Relaxed structures from a DFT study of interstitial As in HfZrO4 (P21)

They can include metastable forms and reference structures, such as a clean host or a free molecule. Learned potentials proposed many of the starting structures, and made any amorphous part.

A periodic cell (AsHf16O64Zr16, charge +4, net moment 1 μB), relaxed in DD-RSH-CAM:
97
Lattice="-0.0046 0 10.5321 10.0993 0 5.2652 -0.0023 10.1551 5.266" pbc="T T T"
Zr 1.139 2.533 2.478
Zr 3.867 0.026 2.64
O 2.784 3.155 3.43
O 0.15 1.249 3.757
O 5.104 1.289 3.766
O 0.168 6.33 3.839
O 0.17 3.791 4.077
O 2.715 0.606 4.281
O 2.741 5.964 4.63
O 4.892 3.794 4.746
Hf 3.614 2.2 5.201
Hf 1.12 5.088 5.484
O 2.252 3.427 6.046
O 2.236 8.461 6.007
O 7.348 3.26 6.059
O 4.989 1.238 6.406
O 9.961 1.254 6.419
O 4.848 6.33 6.456
O 2.405 0.948 6.824
O 7.359 0.667 6.993
O 7.294 5.925 7.206
O 5.264 3.898 7.327
O 2.155 5.828 7.257
Zr 1.191 2.532 7.68
Zr 1.183 7.599 7.691
Zr 6.194 7.619 7.709
Zr 6.454 2.338 7.758
Zr 3.85 5.039 8.069
Zr 8.907 5.101 8.105
O 2.82 3.202 8.632
O 2.851 8.346 8.564
O 7.877 8.396 8.622
O 7.826 3.422 8.743
O 0.141 1.23 9.029
O 5.102 6.402 9.029
O 5.099 1.347 9.054
O 0.159 6.34 9.121
O 5.235 8.959 9.199
O 0.129 3.775 9.329
O 0.131 8.853 9.285
O 2.687 0.583 9.502
O 7.783 0.891 9.581
O 7.905 5.857 9.822
O 2.782 5.803 9.987
O 4.635 4.074 10.135
Hf 3.92 7.773 10.245
Hf 3.596 2.123 10.337
Hf 8.96 2.506 10.345
Hf 8.897 7.605 10.337
Hf 6.264 0.001 10.613
Hf 1.139 10.046 10.641
Hf 6.275 10.125 10.595
Hf 0.86 5.103 10.668
Hf 6.443 4.967 10.846
O 2.323 3.552 11.208
O 2.232 8.381 11.246
O 7.24 8.365 11.223
O 7.32 3.239 11.294
As 3.566 4.942 11.305
O 4.802 6.305 11.561
O 9.975 1.222 11.654
O 4.962 1.308 11.653
O 9.903 6.359 11.742
O 4.886 8.847 11.836
O 9.928 8.876 11.894
O 2.398 1.062 12.027
O 9.915 3.791 11.971
O 7.338 0.712 12.273
O 2.209 5.737 12.429
O 7.267 5.907 12.439
O 5.292 3.99 12.59
Zr 1.224 7.585 13.016
Zr 6.229 7.628 13.003
Zr 6.383 2.361 13.07
Zr 3.887 10.109 13.175
Zr 8.891 5.079 13.346
Zr 8.939 10.093 13.272
O 2.9 8.328 13.818
Zr 3.917 4.871 13.906
O 7.869 8.366 13.877
O 7.855 3.376 13.952
O 5.27 6.35 14.433
O 0.171 8.845 14.542
O 5.234 8.938 14.49
O 7.78 0.875 14.863
O 7.924 5.798 15.124
Hf 8.896 2.482 15.58
Hf 8.85 7.599 15.627
Hf 3.9 7.654 15.617
Hf 1.098 10.083 15.896
Hf 6.288 5.02 16.162
O 7.245 8.415 16.485
O 9.875 6.375 17.039
O 4.873 8.908 17.12
O 9.945 3.805 17.229
O 9.968 8.852 17.196
Zr 8.932 10.086 18.515

A periodic cell (AsHf16O64Zr16, charge +3), relaxed in DD-RSH-CAM:
97
Lattice="-0.0046 0 10.5321 10.0993 0 5.2652 -0.0023 10.1551 5.266" pbc="T T T"
O 2.059 0.37 1.919
As 1.037 1.647 2.428
O 3.085 3.345 3.342
O 0.274 6.038 3.605
O 0.078 1.04 3.74
O 5.233 1.278 3.888
O 0.14 3.714 4.23
O 2.772 0.823 4.465
O 2.83 5.712 4.468
O 7.898 0.76 4.567
Hf 3.877 2.555 5.117
Hf 6.211 0.032 5.434
Hf 1.18 5.063 5.61
O 2.15 8.245 5.932
O 2.233 3.289 6.03
O 7.312 3.34 6.085
O 9.983 1.213 6.429
O 4.853 1.277 6.477
O 4.857 6.333 6.469
O 4.9 3.803 6.698
O 7.243 5.918 7.147
O 2.189 0.704 7.163
O 7.203 0.757 7.175
O 2.206 5.842 7.195
Zr 1.191 2.474 7.747
Zr 1.176 7.639 7.737
Zr 6.195 7.651 7.717
Zr 6.164 2.507 7.762
Zr 8.685 4.973 8.065
Zr 3.89 5.08 8.058
Zr 3.928 10.134 8.123
O 2.856 8.38 8.639
O 2.815 3.316 8.653
O 7.839 3.259 8.691
O 7.844 8.373 8.656
O 0.142 6.285 8.97
O 0.142 1.155 9.066
O 5.171 1.264 9.13
O 5.244 6.354 9.107
O 0.158 3.729 9.335
O 5.194 3.809 9.347
O 5.21 8.913 9.322
O 0.144 8.783 9.357
O 7.843 0.712 9.798
O 2.789 0.776 9.839
O 7.888 5.839 9.807
O 2.863 5.896 9.75
Hf 3.867 7.613 10.342
Hf 8.861 2.463 10.413
Hf 3.812 2.562 10.387
Hf 1.175 5.104 10.442
Hf 8.827 7.592 10.39
Hf 6.224 5.059 10.691
Hf 1.192 10.064 10.717
O 7.301 3.323 11.305
O 2.243 3.454 11.28
O 2.224 8.356 11.272
O 7.273 8.437 11.315
O -0.001 6.401 11.561
O 9.938 1.229 11.668
O 9.894 6.342 11.671
O 4.899 6.372 11.733
O 4.793 1.272 11.785
O 4.866 8.904 11.943
O 9.893 8.863 11.932
O 4.961 3.818 11.961
O 9.96 3.78 12.033
O 7.212 0.751 12.428
O 2.326 5.774 12.396
O 7.207 5.842 12.438
Zr 6.242 2.514 13.016
Zr 1.171 7.567 12.959
Zr 6.183 7.644 12.976
Zr 1.432 4.157 13.228
Zr 8.852 5.035 13.293
Zr 4.173 5.129 13.35
Zr 8.716 9.952 13.314
Zr 3.843 10.136 13.339
O 7.903 3.243 13.917
O 7.852 8.271 13.922
O 2.812 8.369 13.912
O 5.299 6.394 14.437
O 5.332 3.831 14.611
O 0.128 8.7 14.56
O 5.18 8.884 14.596
O 7.934 5.763 15.098
Hf 8.886 2.538 15.62
Hf 3.843 7.571 15.631
Hf 8.898 7.558 15.66
Hf 1.162 9.963 15.788
Hf 6.261 5.072 15.998
Hf 6.162 10.143 15.97
O 7.239 8.397 16.535
O 9.91 3.929 17.228
O 4.827 8.88 17.21
O 9.921 8.867 17.248
Zr 8.857 10.108 18.566

A periodic cell (AsHf16O64Zr16, charge +2, net moment 1 μB), relaxed in DD-RSH-CAM:
97
Lattice="-0.0046 0 10.5321 10.0993 0 5.2652 -0.0023 10.1551 5.266" pbc="T T T"
O 2.232 0.854 1.85
Zr 1.165 2.562 2.498
Zr 3.857 0.021 2.747
O 2.846 3.263 3.375
O 0.199 1.279 3.815
O 5.2 1.257 3.807
O 0.152 6.354 3.87
O 0.194 3.824 4.088
O 2.854 0.718 4.522
O 2.824 5.868 4.598
Hf 3.854 2.474 5.138
Hf 1.159 5.076 5.471
O 2.228 3.328 6.009
O 7.265 3.283 5.986
O 2.219 8.416 6.021
O 4.911 1.243 6.435
O 9.948 1.292 6.453
O 4.864 6.331 6.46
O 4.897 3.782 6.715
O 7.287 0.734 7.135
O 2.221 0.785 7.138
O 2.194 5.838 7.243
O 7.174 5.772 7.243
Zr 1.194 2.534 7.729
Zr 6.299 2.519 7.711
Zr 1.178 7.636 7.731
Zr 6.213 7.586 7.764
Zr 8.932 0.014 8.046
Zr 3.896 5.011 7.968
Zr 8.873 5.082 8.124
O 7.981 3.249 8.612
O 2.894 3.273 8.603
O 7.908 8.347 8.619
O 2.842 8.39 8.639
O 5.219 1.198 9.033
O 0.17 1.267 9.093
O 5.063 6.325 9.107
O 0.094 6.375 9.106
O 5.413 3.684 9.264
O 0.107 3.805 9.326
O 0.167 8.897 9.324
O 5.253 8.903 9.308
O 2.833 0.736 9.749
O 7.914 0.74 9.793
O 7.865 5.845 9.827
O 2.586 5.933 9.954
Hf 3.979 2.375 10.208
Hf 3.894 7.765 10.349
Hf 8.953 2.516 10.359
Hf 8.919 7.624 10.366
Hf 1.173 0.003 10.695
Hf 6.282 4.981 10.714
Hf 0.755 5.144 10.696
Hf 1.186 10.143 10.694
Hf 6.26 10.148 10.686
As 3.424 4.827 11.049
O 2.188 3.435 11.163
O 7.346 3.302 11.271
O 2.226 8.411 11.304
O 7.256 8.379 11.259
O 4.919 1.241 11.669
O 9.956 1.274 11.719
O 4.818 6.362 11.685
O 9.919 6.362 11.744
O 4.886 8.875 11.927
O 9.934 8.904 11.948
O 9.955 3.817 11.976
O 5.094 3.774 12.162
O 7.278 0.702 12.403
O 7.213 5.849 12.437
O 2.048 5.754 12.455
Zr 6.308 2.448 13.048
Zr 1.167 7.621 13.03
Zr 6.238 7.619 12.999
Zr 8.864 5.072 13.29
Zr 3.839 10.099 13.277
Zr 3.899 5.03 13.583
O 7.89 3.307 13.905
O 2.849 8.333 13.897
O 7.875 8.389 13.893
O 5.262 6.353 14.416
O 0.174 8.89 14.6
O 5.208 8.871 14.588
O 5.178 3.798 14.728
O 7.877 0.773 15.023
O 7.915 5.819 15.098
Hf 8.889 2.495 15.616
Hf 8.863 7.669 15.608
Hf 3.88 7.638 15.664
Hf 6.258 10.103 15.944
Hf 6.254 5.072 15.994
O 7.213 8.333 16.536
O 9.752 6.412 17.064
O 9.878 3.824 17.23
O 4.871 8.867 17.231
O 9.939 8.895 17.212
Zr 8.933 10.131 18.574

A periodic cell (AsHf16O64Zr16, charge +1), relaxed in DD-RSH-CAM:
97
Lattice="-0.0046 0 10.5321 10.0993 0 5.2652 -0.0023 10.1551 5.266" pbc="T T T"
As 1.097 0.053 1.443
O 2.401 1.119 2.083
Zr 1.163 2.739 2.591
Zr 3.959 0.011 2.888
O 2.85 3.393 3.468
O 0.129 6.274 3.797
O 0.241 1.289 3.938
O 5.259 1.289 3.888
O 0.158 3.819 4.112
O 7.939 0.731 4.566
O 2.9 0.736 4.697
Hf 3.892 2.558 5.126
Hf 1.201 5.089 5.438
O 2.136 8.28 5.85
O 2.222 3.277 6.046
O 7.292 3.29 5.991
O 4.861 6.35 6.444
O 4.904 1.296 6.491
O 9.867 1.346 6.731
O 4.898 3.815 6.696
O 7.218 0.69 7.188
O 2.187 5.829 7.17
O 7.22 5.827 7.166
O 2.148 0.618 7.461
Zr 1.17 2.578 7.742
Zr 6.284 2.567 7.737
Zr 6.184 7.611 7.729
Zr 1.094 7.656 7.689
Zr 4.105 0.079 8.01
Zr 3.834 5.069 8.059
Zr 8.858 5.055 8.065
O 7.942 3.248 8.641
O 2.82 8.42 8.601
O 7.791 8.391 8.632
O 2.857 3.267 8.661
O 0.163 1.223 9.07
O 5.395 1.313 9.119
O 0.124 6.343 9.058
O 5.171 6.36 9.084
O 0.188 3.768 9.329
O 5.189 8.902 9.336
O 5.222 3.834 9.352
O 0.104 8.859 9.38
O 2.822 5.842 9.787
O 7.844 5.799 9.79
O 7.938 0.729 9.88
O 3.19 0.766 9.882
Hf 3.827 7.608 10.334
Hf 8.94 2.519 10.416
Hf 3.893 2.598 10.439
Hf 8.848 7.562 10.364
Hf 6.206 0.013 10.703
Hf 1.173 5.058 10.654
Hf 6.201 5.084 10.707
Hf 1.16 10.114 10.702
Hf 6.275 10.125 10.703
O 2.155 8.314 11.236
O 7.106 8.274 11.186
O 7.261 3.315 11.279
O 2.216 3.365 11.291
O 9.922 6.281 11.682
O 4.83 6.352 11.722
O 4.937 1.315 11.773
O 9.968 1.255 11.758
O 4.851 8.892 11.948
O 4.886 3.832 11.99
O 9.93 3.79 11.967
O 9.529 8.676 11.958
O 7.226 0.763 12.445
O 2.165 5.789 12.422
O 7.228 5.822 12.443
Zr 1.09 7.484 12.883
Zr 6.244 2.567 13.006
Zr 6.216 7.6 12.977
Zr 3.865 5.104 13.336
Zr 8.898 5.066 13.309
Zr 8.879 10.122 13.44
O 7.941 3.249 13.912
O 7.803 8.358 13.948
O 2.757 8.463 13.88
O 5.198 6.364 14.366
O 0.034 8.715 14.416
O 5.241 3.822 14.596
O 5.182 8.911 14.576
Hf 1.575 9.9 14.781
O 2.829 5.881 15.045
O 7.873 5.802 15.063
Hf 8.926 2.501 15.631
Hf 3.87 7.598 15.643
Hf 8.845 7.593 15.622
Hf 6.225 5.07 15.963
O 7.205 8.38 16.539
O 9.895 6.327 16.945
O 9.922 3.842 17.221
O 4.836 8.914 17.228
O 9.871 8.861 17.181
Zr 8.818 10.107 18.541

A periodic cell (AsHf16O64Zr16, net moment 1 μB), relaxed in DD-RSH-CAM:
97
Lattice="-0.0046 0 10.5321 10.0993 0 5.2652 -0.0023 10.1551 5.266" pbc="T T T"
O 2.06 0.445 2.084
Zr 1.154 2.504 2.506
O 2.863 3.26 3.283
O 5.219 1.259 3.813
O 0.176 1.318 3.856
O 0.156 6.405 3.89
O 0.19 3.862 4.072
O 2.861 0.763 4.556
O 2.872 5.821 4.579
Hf 3.867 2.527 5.118
Hf 1.177 0.044 5.432
Hf 6.265 0.01 5.402
Hf 1.182 5.123 5.446
O 2.178 8.33 5.944
O 2.197 3.321 5.958
O 7.29 3.329 5.987
O 4.904 1.265 6.403
O 9.876 1.318 6.504
O 4.856 6.353 6.481
O 4.891 3.812 6.738
O 7.266 0.756 7.13
O 2.188 0.779 7.172
O 2.185 5.82 7.218
O 7.174 5.79 7.246
Zr 1.171 2.586 7.71
Zr 6.292 2.554 7.698
Zr 1.209 7.704 7.7
Zr 6.21 7.593 7.785
Zr 8.921 0.045 8.039
Zr 3.858 5.045 8.054
Zr 8.887 5.122 8.127
Zr 3.861 10.119 8.083
O 2.901 3.186 8.544
O 7.984 3.264 8.589
O 2.897 8.316 8.631
O 7.906 8.394 8.629
O 5.296 1.131 8.951
O 0.201 1.35 9.132
O 5.149 6.298 9.132
O 0.083 6.505 9.072
O 5.354 3.696 9.315
O 0.172 3.932 9.341
O 5.226 8.869 9.339
O 0.171 8.963 9.317
O 2.947 0.452 9.726
O 7.924 0.749 9.812
O 7.879 5.844 9.835
O 2.706 5.909 9.831
Hf 3.998 2.17 10.116
Hf 8.945 2.568 10.363
Hf 3.847 7.611 10.384
Hf 8.927 7.651 10.379
Hf 1.212 0.071 10.747
Hf 6.217 5.003 10.743
Hf 0.789 5.398 10.685
As 2.831 4.137 11.049
O 2.2 2.365 11.195
O 7.329 3.289 11.256
O 7.267 8.41 11.253
O 2.212 8.466 11.267
O 4.93 1.266 11.679
O 9.941 1.34 11.743
O 4.832 6.333 11.736
O 9.94 6.402 11.742
O 4.909 8.852 11.911
O 9.916 8.931 11.933
O 9.942 3.872 11.959
O 5.228 3.933 12.26
O 7.279 0.712 12.417
O 7.274 5.903 12.424
O 2.067 6.015 12.496
Zr 6.23 7.614 12.993
Zr 1.152 7.699 13.045
Zr 6.32 2.504 13.073
Zr 3.841 10.038 13.202
Zr 8.938 0.041 13.347
Zr 8.9 5.143 13.294
Zr 3.869 5.097 13.394
O 2.913 8.27 13.837
O 7.94 3.351 13.902
O 7.872 8.426 13.889
O 5.263 6.345 14.392
O 5.244 8.845 14.588
O 0.172 8.968 14.624
O 5.178 3.813 14.734
O 7.884 0.852 15.035
O 7.921 5.867 15.111
Hf 8.958 2.6 15.631
Hf 3.881 7.624 15.63
Hf 8.849 7.749 15.601
Hf 6.228 5.098 15.986
Hf 6.273 10.102 15.955
O 7.199 8.345 16.547
O 9.699 6.527 17.118
O 9.987 3.9 17.2
O 4.869 8.882 17.235
O 9.911 8.986 17.198

A periodic cell (AsHf16O64Zr16, charge -1), relaxed in DD-RSH-CAM:
97
Lattice="-0.0046 0 10.5321 10.0993 0 5.2652 -0.0023 10.1551 5.266" pbc="T T T"
As 1.613 0.264 1.85
Zr 1.104 2.679 2.51
O 2.689 3.522 3.557
O 0.161 6.295 3.8
O 5.257 1.255 3.87
O 0.2 1.358 4.053
O 0.081 3.841 4.11
O 7.898 0.735 4.544
O 2.873 0.688 4.597
Hf 3.829 2.523 5.083
Hf 1.217 5.066 5.415
Hf 1.133 0.031 5.453
O 2.136 8.034 5.827
O 7.229 3.273 5.977
O 2.191 3.246 6.055
O 4.835 1.266 6.447
O 4.871 6.304 6.436
O 4.877 3.777 6.727
O 9.414 1.609 6.811
O 7.106 0.613 7.218
O 2.149 0.713 7.234
O 2.161 5.731 7.198
O 7.214 5.799 7.166
Zr 1.189 7.63 7.678
Zr 6.207 7.57 7.717
Zr 1.171 2.543 7.778
Zr 6.245 2.512 7.753
Zr 3.957 0.057 7.992
Zr 8.966 0.071 8.056
Zr 3.83 5.017 8.096
Zr 8.87 5.075 8.083
Zr 3.959 10.047 8.156
O 2.956 8.157 8.588
O 7.811 8.349 8.597
O 2.839 3.241 8.679
O 7.844 3.324 8.671
O 5.274 1.259 9.061
O 5.21 6.302 9.088
O 0.144 6.355 9.051
O 0.204 1.169 9.179
O 0.152 3.781 9.335
O 0.162 8.9 9.294
O 5.168 3.779 9.411
O 5.227 8.848 9.359
O 3.001 0.764 9.779
O 7.92 0.771 9.801
O 2.845 5.783 9.826
O 7.85 5.834 9.818
Hf 8.917 2.55 10.418
Hf 3.845 7.549 10.365
Hf 8.87 7.572 10.354
Hf 3.816 2.517 10.505
Hf 6.202 5.04 10.701
Hf 1.135 5.096 10.663
Hf 6.239 10.137 10.715
O 7.205 8.323 11.218
O 2.171 8.359 11.22
O 7.246 3.322 11.3
O 2.146 3.416 11.266
O 5.089 1.282 11.613
O 4.878 6.314 11.715
O 9.921 6.332 11.689
O 9.879 1.29 11.837
O 9.878 8.9 11.816
O 4.838 8.848 11.946
O 4.842 3.775 12.026
O 9.932 3.807 11.972
O 7.249 0.703 12.429
O 7.242 5.83 12.439
O 2.197 5.894 12.407
O 2.921 1.538 12.597
Zr 1.098 7.57 12.863
Zr 6.224 2.504 12.995
Zr 6.241 7.611 12.972
Zr 3.822 5.065 13.344
Zr 8.895 5.059 13.306
O 7.88 3.275 13.883
O 7.883 8.366 13.859
O 2.674 8.551 13.956
O 5.208 6.339 14.34
O 0.01 8.713 14.355
O 5.183 8.874 14.542
O 5.177 3.791 14.614
O 7.88 5.81 15.064
O 2.865 5.867 15.057
Hf 1.453 9.723 15.258
Hf 3.938 7.54 15.624
Hf 8.882 7.631 15.56
Hf 8.898 2.498 15.65
Hf 6.258 10.129 15.888
Hf 6.233 5.024 15.959
O 7.206 8.323 16.479
O 9.896 6.409 16.939
O 9.862 8.918 17.117
O 9.929 3.961 17.229
O 4.843 8.864 17.193
Zr 8.859 10.145 18.567

A periodic cell (AsHf16O64Zr16, charge -2, net moment 1 μB), relaxed in DD-RSH-CAM:
97
Lattice="-0.0046 0 10.5321 10.0993 0 5.2652 -0.0023 10.1551 5.266" pbc="T T T"
O 2.219 0.702 1.975
Zr 1.216 2.495 2.525
Zr 3.875 0.038 2.925
O 2.919 3.251 3.394
O 0.212 6.423 3.813
O 5.267 1.325 3.958
O 0.231 4 4.101
O 0.527 1.547 4.158
O 7.907 0.653 4.512
O 2.88 5.795 4.567
O 2.97 0.7 4.67
Hf 3.901 2.573 5.163
Hf 1.167 0.065 5.459
Hf 1.245 5.116 5.525
O 7.301 3.564 6.05
O 2.216 8.376 5.998
O 2.241 3.334 6.058
O 10.043 1.217 6.488
O 4.857 6.371 6.506
O 4.907 1.334 6.581
O 4.911 3.846 6.748
O 7.592 1.356 6.752
O 2.217 0.735 7.237
O 2.242 5.879 7.227
O 7.215 5.852 7.265
Zr 6.313 2.647 7.758
Zr 6.264 7.627 7.793
Zr 1.181 7.667 7.783
Zr 1.198 2.535 7.852
Zr 8.944 5.136 8.044
Zr 3.993 0.004 8.09
Zr 3.888 5.1 8.113
O 2.9 8.349 8.635
O 7.989 8.328 8.567
O 2.894 3.293 8.671
O 7.933 3.411 8.732
O 0.22 6.359 9.149
O 5.218 6.367 9.133
O 0.183 1.292 9.186
O 5.293 1.325 9.236
O 0.266 8.935 9.235
O 0.167 3.813 9.423
O 5.249 3.852 9.387
O 5.282 8.906 9.377
As 8.138 0.538 9.789
O 2.915 0.784 9.834
O 7.942 5.863 9.842
O 2.856 5.782 9.855
Hf 9.035 7.602 10.274
Hf 3.905 2.582 10.405
Hf 3.837 7.604 10.363
Hf 9.096 2.8 10.459
Hf 1.25 0.017 10.683
Hf 1.165 5.058 10.738
Hf 6.298 5.08 10.748
Hf 6.172 10.142 10.812
O 2.111 8.315 11.197
O 7.415 8.44 11.209
O 2.25 3.31 11.305
O 7.328 3.335 11.35
O 4.922 6.352 11.734
O 9.956 6.355 11.754
O 4.642 8.823 11.837
O 10.008 8.813 11.78
O 4.777 1.311 11.872
O 9.909 1.355 11.874
O 4.933 3.818 12
O 10.015 3.878 12.069
O 7.137 0.694 12.524
O 2.213 5.833 12.475
O 7.234 5.782 12.478
Zr 8.537 9.811 12.744
O 6.458 9.712 12.925
Zr 1.202 7.677 12.952
Zr 6.186 7.653 12.993
Zr 6.275 2.548 13.069
Zr 8.922 0.046 13.346
Zr 3.88 5.068 13.335
Zr 8.909 5.13 13.43
O 8.087 7.955 13.726
O 2.845 8.355 13.886
O 7.923 3.242 13.977
O 5.21 6.386 14.369
O 0.232 8.951 14.517
O 5.238 3.862 14.664
O 5.07 8.871 14.74
O 7.937 5.827 15.144
Hf 8.919 7.703 15.592
Hf 3.806 7.562 15.672
Hf 8.805 2.434 15.796
Hf 6.238 5.18 15.998
Hf 5.955 10.084 16.147
O 7.131 8.233 16.503
O 9.909 6.372 16.989
O 9.895 8.947 17.167
O 9.953 3.783 17.315
O 4.815 8.871 17.353

A periodic cell (AsHf16O64Zr16, charge -3), relaxed in DD-RSH-CAM:
97
Lattice="-0.0046 0 10.5321 10.0993 0 5.2652 -0.0023 10.1551 5.266" pbc="T T T"
O 2.228 0.718 1.966
Zr 1.219 2.518 2.518
Zr 3.878 0.034 2.91
O 2.925 3.265 3.392
O 0.202 6.427 3.819
O 5.258 1.328 3.943
O 0.212 4.001 4.104
O 0.603 1.597 4.163
O 7.914 0.639 4.524
O 2.87 5.815 4.569
O 2.965 0.676 4.662
Hf 3.887 2.556 5.162
Hf 1.104 0.063 5.446
Hf 1.232 5.115 5.519
O 7.302 3.573 6.05
O 2.205 8.379 5.993
O 2.243 3.341 6.058
O 10.038 1.239 6.514
O 4.845 6.372 6.507
O 4.909 1.329 6.562
O 7.584 1.37 6.748
O 4.915 3.84 6.762
O 2.222 0.743 7.231
O 2.236 5.859 7.228
O 7.202 5.847 7.277
Zr 6.311 2.63 7.773
Zr 6.257 7.64 7.778
Zr 1.185 7.66 7.772
Zr 1.189 2.547 7.862
Zr 3.967 0.01 8.067
Zr 3.89 5.099 8.113
Zr 8.936 5.14 8.051
O 2.941 8.323 8.602
O 7.989 8.329 8.556
O 2.905 3.296 8.67
O 7.933 3.398 8.73
O 0.213 6.343 9.145
O 5.222 6.365 9.133
O 0.182 1.297 9.216
O 5.251 1.329 9.203
O 0.385 8.864 9.232
O 0.166 3.813 9.423
O 5.252 3.849 9.399
O 5.285 8.911 9.358
O 2.896 0.784 9.836
O 7.942 5.858 9.846
As 8.283 0.395 9.908
O 2.853 5.784 9.857
Hf 9.022 7.615 10.286
Hf 3.896 2.58 10.403
Hf 3.829 7.61 10.353
Hf 9.088 2.748 10.45
Hf 1.23 0.027 10.698
Hf 1.152 5.077 10.736
Hf 6.296 5.08 10.746
Hf 6.172 10.129 10.798
O 2.119 8.3 11.206
O 7.362 8.382 11.178
O 2.245 3.32 11.296
O 7.323 3.316 11.339
O 4.917 6.353 11.733
O 9.955 6.366 11.75
O 4.798 1.319 11.845
O 4.631 8.824 11.825
O 9.976 8.839 11.804
O 9.948 1.394 11.947
O 4.929 3.824 12.007
O 10.005 3.885 12.06
O 7.128 0.697 12.548
O 2.206 5.819 12.481
O 7.226 5.766 12.482
Zr 8.508 9.861 12.802
O 6.458 9.71 12.883
Zr 1.209 7.671 12.964
Zr 6.186 7.657 12.977
Zr 6.272 2.545 13.062
Zr 8.926 0.053 13.342
Zr 3.883 5.074 13.344
Zr 8.905 5.129 13.436
O 8.092 7.953 13.708
O 2.849 8.362 13.89
O 7.923 3.235 13.98
O 5.208 6.392 14.37
O 0.226 8.954 14.539
O 5.232 3.865 14.676
O 5.082 8.877 14.713
O 7.931 5.834 15.141
Hf 8.923 7.75 15.582
Hf 3.816 7.584 15.672
Hf 8.8 2.438 15.804
Hf 6.241 5.186 16.004
Hf 5.991 10.112 16.082
O 7.108 8.195 16.491
O 9.899 6.383 16.992
O 9.936 8.933 17.221
O 9.949 3.8 17.309
O 4.824 8.892 17.314

A periodic cell (AsHf16O64Zr16, net moment 1 μB), relaxed in HSE06:
97
Lattice="-0.0046 0 10.5321 10.0993 0 5.2652 -0.0023 10.1551 5.266" pbc="T T T"
O 2.046 0.916 1.977
Zr 1.154 2.639 2.508
Zr 3.867 0.026 2.854
O 2.94 3.17 3.283
O 0.172 1.339 3.907
O 5.28 1.267 3.871
O 0.218 6.438 3.884
O 0.196 3.906 4.075
O 2.975 5.505 4.478
O 2.886 0.727 4.591
O 7.948 0.77 4.595
Hf 3.89 2.557 5.091
Hf 1.178 0.062 5.448
Hf 6.231 0.027 5.453
Hf 1.216 5.173 5.483
O 2.165 3.237 5.923
O 2.169 7.407 5.913
O 7.187 3.247 5.997
O 4.91 6.346 6.441
O 4.842 1.278 6.493
O 9.689 1.46 6.603
O 4.86 3.808 6.682
O 2.168 0.723 7.232
O 7.257 5.767 7.169
O 7.158 0.69 7.257
O 2.038 5.495 7.371
Zr 1.206 2.651 7.695
Zr 6.209 2.524 7.779
Zr 1.145 7.596 7.769
Zr 6.315 7.593 7.81
Zr 8.891 0.058 8.133
Zr 3.867 5.053 8.082
Zr 8.945 5.134 8.083
O 2.879 8.316 8.537
O 2.922 3.212 8.614
O 7.928 3.296 8.612
O 7.967 8.412 8.62
O 0.097 1.444 9.086
O 5.23 6.34 9.102
O 0.191 6.408 9.145
O 5.165 1.224 9.15
O 5.243 3.798 9.321
O 0.188 3.898 9.299
O 0.202 8.952 9.322
O 5.201 8.889 9.449
O 2.72 0.814 9.843
O 2.877 5.82 9.84
O 7.904 5.915 9.786
O 7.896 0.749 9.852
Hf 3.855 2.547 10.379
Hf 8.935 2.591 10.375
Hf 3.869 7.615 10.381
Hf 8.969 7.692 10.362
Hf 0.788 0.33 10.699
Hf 1.171 5.135 10.702
Hf 6.259 5.098 10.671
O 7.25 3.313 11.235
O 2.188 3.363 11.244
O 2.178 8.382 11.21
O 7.274 8.389 11.239
O 4.816 1.259 11.747
O 4.886 6.349 11.692
O 9.928 1.339 11.758
O 9.854 6.41 11.79
O 4.895 3.782 11.89
O 9.901 3.871 11.909
O 9.973 8.985 11.918
O 4.875 8.893 11.983
O 7.257 0.805 12.435
O 7.242 5.812 12.411
O 2.164 5.832 12.458
Zr 6.228 2.544 12.986
Zr 6.285 7.64 12.961
Zr 1.163 7.681 12.978
Zr 3.852 4.975 13.204
Zr 8.908 0.084 13.299
Zr 8.922 5.136 13.311
Zr 3.861 10.13 13.321
O 2.916 8.241 13.798
O 7.995 8.323 13.847
O 7.894 3.327 13.87
O 5.315 6.218 14.246
O 5.262 3.772 14.569
O 5.348 8.786 14.573
O 0.197 9.019 14.592
O 7.941 5.805 15.098
Hf 3.99 7.256 15.396
Hf 8.858 2.688 15.599
Hf 8.948 7.66 15.632
Hf 6.267 5.033 15.962
Hf 6.21 10.089 16.006
As 2.823 9.224 16.299
O 7.303 8.34 16.507
O 9.92 6.426 17.03
O 9.893 3.916 17.175
O 9.921 8.961 17.204
O 5.202 9.006 17.503
